Relaxed crystal structures

Ir7Cu (Fm-3m), relaxed in r2SCAN:
{"group": "Fm-3m", "cell": {"a": 7.649}, "sites": [["Ir", "4a", 0, 0, 0], ["Ir", "24d", 0, 0.25, 0.25], ["Cu", "4b", 0.5, 0.5, 0.5]]}

IrCuBe4 (F-43m), relaxed in r2SCAN:
{"group": "F-43m", "cell": {"a": 6.051}, "sites": [["Cu", "4a", 0, 0, 0], ["Ir", "4c", 0.25, 0.25, 0.25], ["Be", "16e", 0.625, 0.625, 0.625]]}

PtCuBe4 (F-43m), relaxed in r2SCAN:
{"group": "F-43m", "cell": {"a": 6.086}, "sites": [["Cu", "4a", 0, 0, 0], ["Pt", "4c", 0.25, 0.25, 0.25], ["Be", "16e", 0.6255, 0.6255, 0.6255]]}

PtCuAl4 (P4/mmm), relaxed in r2SCAN:
{"group": "P4/mmm", "cell": {"a": 4.116, "c": 5.839}, "sites": [["Pt", "1a", 0, 0, 0], ["Cu", "1d", 0.5, 0.5, 0.5], ["Al", "4i", 0, 0.5, 0.256]]}

PtCuBe4 (F-43m), relaxed in MS2:
{"group": "F-43m", "cell": {"a": 6.061}, "sites": [["Cu", "4a", 0, 0, 0], ["Pt", "4c", 0.25, 0.25, 0.25], ["Be", "16e", 0.6258, 0.6258, 0.6258]]}

CuBe5 (F-43m), relaxed in MS2:
{"group": "F-43m", "cell": {"a": 5.862}, "sites": [["Cu", "4a", 0, 0, 0], ["Be", "4c", 0.25, 0.25, 0.25], ["Be", "16e", 0.625, 0.625, 0.625]]}

IrCu2Be15 (Imm2), relaxed in r2SCAN:
{"group": "Imm2", "cell": {"a": 4.171, "b": 12.53, "c": 5.9}, "sites": [["Ir", "2a", 0, 0, -0.0019], ["Cu", "4d", 0, 0.3332, -0.0001], ["Be", "2b", 0, 0.5, 0.7413], ["Be", "4d", 0, 0.1642, 0.7534], ["Be", "4c", 0.2484, 0, 0.6252], ["Be", "8e", 0.2521, 0.3327, 0.6236], ["Be", "4d", 0, 0.0821, 0.3669], ["Be", "4d", 0, 0.2477, 0.3772], ["Be", "4d", 0, 0.4167, 0.3776]]}

PtCu2Be9 (P-4m2), relaxed in r2SCAN:
{"group": "P-4m2", "cell": {"a": 4.231, "c": 6.015}, "sites": [["Pt", "1a", 0, 0, 0], ["Be", "1c", 0.5, 0.5, 0.5], ["Cu", "2g", 0, 0.5, 0.7258], ["Be", "4j", 0.2489, 0, 0.627], ["Be", "4k", 0.2484, 0.5, 0.1227]]}

Pt4Cu8Be36H (P1), no spin, relaxed in r2SCAN:
{"group": "P1", "cell": {"a": 8.484, "b": 8.494, "c": 6.038, "alpha": 90.11, "beta": 90, "gamma": 89.99}, "sites": [["Pt", "1a", 0, 0, 0], ["Pt", "1a", 0.5031, 0.003, 0.0032], ["Pt", "1a", 0.0038, 0.5032, 0.0011], ["Pt", "1a", 0.5048, 0.5032, 0.0015], ["Cu", "1a", 0.0029, 0.2529, 0.727], ["Cu", "1a", 0.5051, 0.2532, 0.727], ["Cu", "1a", 0.0044, 0.7517, 0.7265], ["Cu", "1a", 0.5048, 0.7524, 0.7276], ["Cu", "1a", 0.2602, -0.0127, 0.2927], ["Cu", "1a", 0.7537, 0.0032, 0.2767], ["Cu", "1a", 0.2545, 0.5026, 0.2754], ["Cu", "1a", 0.7541, 0.502, 0.2762], ["Be", "1a", 0.2535, 0.2535, 0.5011], ["Be", "1a", 0.7537, 0.2529, 0.5021], ["Be", "1a", 0.2534, 0.7487, 0.5041], ["Be", "1a", 0.7544, 0.7525, 0.5017], ["Be", "1a", 0.1285, 0.0016, 0.6278], ["Be", "1a", 0.3822, 0.0001, 0.6316], ["Be", "1a", 0.6293, 0.0027, 0.6295], ["Be", "1a", 0.8784, 0.002, 0.6285], ["Be", "1a", 0.1285, 0.5038, 0.6284], ["Be", "1a", 0.38, 0.5039, 0.6277], ["Be", "1a", 0.6288, 0.5026, 0.6287], ["Be", "1a", 0.8793, 0.5025, 0.6292], ["Be", "1a", 0.0021, 0.1284, 0.3778], ["Be", "1a", 0.0025, 0.378, 0.3765], ["Be", "1a", 0.003, 0.6259, 0.3743], ["Be", "1a", 0.0027, 0.8764, 0.377], ["Be", "1a", 0.5042, 0.1268, 0.3753], ["Be", "1a", 0.5045, 0.3782, 0.3748], ["Be", "1a", 0.5053, 0.6263, 0.3742], ["Be", "1a", 0.508, 0.8768, 0.3763], ["Be", "1a", 0.1277, 0.2662, 0.1233], ["Be", "1a", 0.3817, 0.2549, 0.1222], ["Be", "1a", 0.6285, 0.2528, 0.1255], ["Be", "1a", 0.8782, 0.2536, 0.1261], ["Be", "1a", 0.1285, 0.7499, 0.1252], ["Be", "1a", 0.3805, 0.7523, 0.125], ["Be", "1a", 0.6286, 0.7519, 0.1243], ["Be", "1a", 0.8796, 0.7521, 0.1242], ["Be", "1a", 0.259, 0.1342, 0.8639], ["Be", "1a", 0.2564, 0.3819, 0.8761], ["Be", "1a", 0.2546, 0.6272, 0.8778], ["Be", "1a", 0.2558, 0.8771, 0.8767], ["Be", "1a", 0.7528, 0.1271, 0.8786], ["Be", "1a", 0.7539, 0.379, 0.8795], ["Be", "1a", 0.7538, 0.6268, 0.8789], ["Be", "1a", 0.7535, 0.8783, 0.8794], ["H", "1a", 0.1723, 0.0897, 0.0866]]}

PtCu2Be8Zn (P-4m2), relaxed in r2SCAN:
{"group": "P-4m2", "cell": {"a": 4.291, "c": 6.08}, "sites": [["Pt", "1a", 0, 0, 0], ["Zn", "1c", 0.5, 0.5, 0.5], ["Cu", "2g", 0, 0.5, 0.7355], ["Be", "4j", 0.246, 0, 0.63], ["Be", "4k", 0.2456, 0.5, 0.1189]]}

CoCu2Be8Al (R3m), relaxed in r2SCAN:
{"group": "R3m", "cell": {"a": 4.214, "c": 20.669}, "sites": [["Cu", "3a", 0, 0, 0], ["Co", "3a", 0, 0, 0.1274], ["Al", "3a", 0, 0, 0.4967], ["Cu", "3a", 0, 0, 0.6229], ["Be", "3a", 0, 0, 0.3123], ["Be", "3a", 0, 0, 0.811], ["Be", "9b", 0.835, 0.165, 0.2287], ["Be", "9b", 0.834, 0.166, 0.7284]]}

CuAuBe4 (F-43m), relaxed in r2SCAN:
{"group": "F-43m", "cell": {"a": 6.174}, "sites": [["Cu", "4a", 0, 0, 0], ["Au", "4c", 0.25, 0.25, 0.25], ["Be", "16e", 0.6254, 0.6254, 0.6254]]}

Pt3Cu4Be16Ge (P-43m), relaxed in r2SCAN:
{"group": "P-43m", "cell": {"a": 6.097}, "sites": [["Ge", "1a", 0, 0, 0], ["Pt", "3c", 0, 0.5, 0.5], ["Cu", "4e", 0.2431, 0.2431, 0.2431], ["Be", "4e", 0.6234, 0.6234, 0.6234], ["Be", "12i", 0.1303, 0.1303, 0.615]]}

Pt2Cu3Be12Ge (Imm2), relaxed in r2SCAN:
{"group": "Imm2", "cell": {"a": 4.341, "b": 12.918, "c": 6.091}, "sites": [["Ge", "2a", 0, 0, 0.0036], ["Pt", "4d", 0, 0.3344, 0.001], ["Cu", "2b", 0, 0.5, 0.7366], ["Cu", "4d", 0, 0.1615, 0.7589], ["Be", "4c", 0.2572, 0, 0.616], ["Be", "8e", 0.2469, 0.3295, 0.63], ["Be", "4d", 0, 0.0875, 0.3865], ["Be", "4d", 0, 0.2508, 0.3743], ["Be", "4d", 0, 0.4139, 0.3677]]}

Pt3Cu4Be16Ge (R3m), relaxed in r2SCAN:
{"group": "R3m", "cell": {"a": 8.615, "c": 10.555}, "sites": [["Cu", "3a", 0, 0, 0], ["Pt", "9b", 0.1644, 0.8356, 0.3291], ["Ge", "3a", 0, 0, 0.2413], ["Cu", "9b", 0.1724, 0.8276, 0.5834], ["Be", "3a", 0, 0, 0.6227], ["Be", "9b", 0.9161, 0.0839, 0.4601], ["Be", "9b", 0.8296, 0.1704, 0.2886], ["Be", "9b", 0.0828, 0.9172, 0.7864], ["Be", "18c", 0.6654, 0.0759, 0.4536]]}

PtCu2Be8Zn (R3m), relaxed in r2SCAN:
{"group": "R3m", "cell": {"a": 4.291, "c": 20.992}, "sites": [["Cu", "3a", 0, 0, 0], ["Pt", "3a", 0, 0, 0.1284], ["Zn", "3a", 0, 0, 0.5059], ["Cu", "3a", 0, 0, 0.6285], ["Be", "3a", 0, 0, 0.3157], ["Be", "3a", 0, 0, 0.8149], ["Be", "9b", 0.8335, 0.1665, 0.234], ["Be", "9b", 0.8342, 0.1658, 0.7307]]}

Pt3Cu4Be16Ge (I-42m), relaxed in r2SCAN:
{"group": "I-42m", "cell": {"a": 6.103, "c": 12.183}, "sites": [["Ge", "2a", 0, 0, 0], ["Pt", "2b", 0, 0, 0.5], ["Pt", "4d", 0, 0.5, 0.25], ["Cu", "8i", 0.2423, 0.2423, 0.1213], ["Be", "8i", 0.1244, 0.1244, 0.3108], ["Be", "8i", 0.1294, 0.1294, 0.8083], ["Be", "16j", 0.6145, 0.1307, 0.0653]]}
